Relaxed structures: In0.5625Ga0.4375As/In0.3125Al0.4375Ga0.25As on InP(001)

Each layer is strained to the substrate's lattice, and an alloy is one quasirandom cell.

A superlattice of the two layers (Al12As48Ga17In19), relaxed in r2SCAN:
96
Lattice="8.3226 0 0 0 8.3226 0 0 0 34.8064" pbc="T T T"
Ga 4.208 4.205 0.724
In 8.288 4.196 0.72
In 4.204 8.292 0.78
In 8.278 8.282 0.785
As 2.178 4.245 2.134
As 6.156 4.184 2.256
As 2.081 8.231 2.309
As 6.239 8.319 2.432
In 2.097 2.136 3.708
Ga 6.224 2.146 3.704
Ga 2.1 6.179 3.661
Ga 6.226 6.192 3.71
As 0.008 6.137 5.044
As 4.154 6.15 5.07
As 4.27 2.178 5.183
As 8.214 2.187 5.155
Ga 4.195 4.202 6.576
Ga 8.29 4.2 6.57
In 4.195 8.289 6.595
In 8.284 8.288 6.594
As 2.083 4.168 7.893
As 6.241 4.268 8.007
As 2.089 0.011 8.11
As 6.227 8.219 8.223
In 6.224 2.145 9.592
In 2.108 2.158 9.587
In 2.105 6.181 9.581
Ga 6.228 6.178 9.583
As 8.22 6.206 11.006
As 0.007 2.099 11.126
As 4.274 6.121 11.099
As 4.164 2.207 11.22
In 4.198 8.289 12.608
In 8.282 8.276 12.611
Ga 4.206 4.203 12.665
In 8.293 4.193 12.663
As 2.179 4.277 14.088
As 2.08 8.204 14.136
As 6.238 0.007 14.247
As 6.157 4.157 14.2
In 2.095 2.088 15.558
Ga 6.222 2.087 15.609
Ga 2.1 6.232 15.588
Ga 6.224 6.236 15.571
As 8.302 6.224 16.947
As 8.235 2.082 17.046
As 4.18 6.243 16.977
As 4.244 2.073 17.076
Al 4.197 4.187 18.365
Al 8.28 4.183 18.365
Al 4.194 8.29 18.375
Ga 8.277 8.283 18.375
As 2.078 4.243 19.641
As 2.088 8.237 19.679
As 6.237 4.174 19.787
As 6.218 8.305 19.821
Ga 2.09 6.221 21.108
In 2.095 2.096 21.156
Al 6.22 2.097 21.177
Al 6.223 6.221 21.187
As 0.024 6.236 22.467
As 8.225 2.078 22.581
As 4.128 6.143 22.554
As 4.25 2.179 22.669
In 0.011 4.195 24.105
Al 4.148 4.194 24.099
In 0.015 8.282 24.099
In 4.147 8.287 24.093
As 6.14 4.277 25.548
As 2.173 4.159 25.623
As 6.241 8.217 25.64
As 2.083 0.004 25.709
In 6.224 2.105 27.039
Ga 2.096 6.228 27.044
Al 6.224 6.226 27.033
Ga 2.095 2.095 27.057
As 4.175 6.236 28.43
As 8.308 6.219 28.402
As 0.092 2.093 28.51
As 4.063 2.083 28.54
Al 0.007 4.189 29.836
Al 4.156 4.192 29.836
Ga 0.005 8.285 29.826
Al 4.157 8.289 29.824
As 6.224 0.006 31.217
As 6.241 4.154 31.202
As 2.083 4.27 31.171
As 2.097 8.217 31.184
In 2.103 2.089 32.636
Al 6.228 2.091 32.615
Ga 2.099 6.234 32.642
Al 6.232 6.232 32.575
As 8.3 6.258 33.925
As 8.218 2.06 34.037
As 4.196 6.17 34.012
As 4.272 2.166 34.126
